Relaxed structures: I-42d CuGaTe2(110) on F-43m InAs(110)

1 cell of CuGaTe2(110) on 2 of InAs(110), with [1-1-1] along [1-1-2]; the film is strained by +1.7% and +1.4% in the plane and −1.0% along its normal. The learned potential PET-MAD placed the film on the substrate, for up to three pairs of terminations. DFT then relaxed up to 6 Å on each side of the interface, with the rest of the substrate held and the rest of the film rigid, and the same atoms of each slab alone.

The interface (22 As, 11 Cu, 11 Ga, 22 In and 22 Te atoms), relaxed in r2SCAN+rVV10:
88
Lattice="4.3047 6.0877 0 -4.3047 6.0877 0 0 0 60.48" pbc="T T F"
As -2.147 7.81 7.659
As 2.158 7.81 7.659
In 0.003 0.433 8.391
In 0.003 6.521 8.391
In -2.143 3.034 9.97
In -2.143 9.122 9.97
As 0.009 4.554 10.093
As 0.009 10.642 10.093
In 0.003 0.021 12.245
In 0.003 6.109 12.245
As -2.148 7.641 12.186
As 2.156 7.641 12.186
In -2.152 3.044 14.362
In 2.152 3.044 14.362
As 0 4.566 14.362
As 0 10.653 14.362
In 0 0 16.514
In 0 6.088 16.514
As -2.152 7.61 16.514
As 2.152 7.61 16.514
In -2.152 3.044 18.667
In 2.152 3.044 18.667
As 0 4.566 18.667
As 0 10.653 18.667
In 0 0 20.819
In 0 6.088 20.819
As -2.152 7.61 20.819
As 2.152 7.61 20.819
In -2.152 3.044 22.971
In 2.152 3.044 22.971
As 0 4.566 22.971
As 0 10.653 22.971
In 0 0.006 25.108
In -0.006 6.094 25.105
As -2.154 7.619 25.12
As 2.149 7.62 25.131
As 0.016 4.563 27.235
As -0.022 10.651 27.247
In -2.152 3.074 27.274
In -2.158 9.085 27.313
In 0.075 0.114 29.291
In -0.099 6.134 29.328
As 2.128 7.61 29.429
As -2.146 7.735 29.547
Ga 2.236 8.99 31.435
Cu -2.207 9.022 31.51
Te 0.037 4.468 31.614
Te -0.045 10.476 31.55
Te -2.108 7.512 33.58
Te 2.091 7.51 33.635
Cu -0.015 6.007 33.653
Ga -0.004 12.114 33.655
Te -0.057 4.457 35.685
Ga -2.168 9.04 35.729
Cu 2.144 9.035 35.705
Te 0.038 10.545 35.772
Ga -0.009 5.997 37.821
Te 2.191 7.5 37.767
Cu -0.009 12.095 37.821
Te -2.208 7.501 37.872
Ga 2.144 9.041 39.921
Cu -2.162 9.051 39.92
Te -0.055 10.544 39.869
Te 0.038 4.456 39.974
Cu -0.009 6.007 42.022
Te -2.114 7.5 41.968
Ga -0.009 12.085 42.023
Te 2.097 7.501 42.073
Te -0.055 4.457 44.07
Ga -2.16 9.041 44.122
Cu 2.143 9.051 44.121
Te 0.038 10.543 44.176
Ga -0.009 5.997 46.224
Te 2.191 7.5 46.169
Cu -0.009 12.095 46.224
Te -2.208 7.501 46.275
Ga 2.131 9.028 48.328
Cu -2.15 9.059 48.335
Te -0.047 10.559 48.268
Te 0.025 4.447 48.385
Te -2.043 7.455 50.358
Ga 0.018 12.134 50.41
Te 2.083 7.467 50.458
Cu 0.031 5.827 50.572
Cu -2.068 3.435 51.911
Ga 2.038 3.439 51.928
Te 0.02 10.649 52.572
Te -0.029 4.582 52.825

The strained slab of I-42d CuGaTe2(110) alone (11 Cu, 11 Ga and 22 Te atoms), relaxed in r2SCAN+rVV10:
44
Lattice="4.3047 6.0877 0 -4.3047 6.0877 0 0 0 35.84" pbc="T T F"
Te 0.025 4.561 7.144
Te -0.03 10.622 7.385
Ga -2.048 3.414 8.021
Cu 2.066 3.404 8.016
Cu -0.053 5.825 9.378
Te -2.098 7.462 9.49
Ga -0.028 12.118 9.538
Te 2.028 7.441 9.584
Te -0.043 4.44 11.56
Ga -2.144 9.021 11.622
Cu 2.131 9.042 11.604
Te 0.035 10.557 11.674
Ga -0.009 5.989 13.72
Te 2.191 7.492 13.665
Cu -0.009 12.087 13.72
Te -2.208 7.493 13.77
Cu -2.162 9.043 15.818
Ga 2.144 9.033 15.819
Te -0.055 10.537 15.768
Te 0.038 4.448 15.873
Cu -0.009 5.999 17.921
Te -2.114 7.492 17.867
Ga -0.009 12.077 17.921
Te 2.097 7.493 17.972
Te -0.055 4.449 19.969
Ga -2.16 9.033 20.02
Cu 2.143 9.043 20.019
Te 0.037 10.536 20.074
Ga -0.009 5.989 22.122
Te 2.191 7.492 22.068
Cu -0.009 12.087 22.122
Te -2.208 7.493 22.173
Ga 2.131 9.021 24.226
Cu -2.15 9.052 24.234
Te -0.047 10.552 24.166
Te 0.025 4.439 24.284
Te -2.043 7.447 26.256
Ga 0.018 12.127 26.309
Te 2.083 7.459 26.357
Cu 0.031 5.819 26.471
Cu -2.068 3.427 27.809
Ga 2.038 3.431 27.826
Te 0.02 10.641 28.47
Te -0.029 4.574 28.723
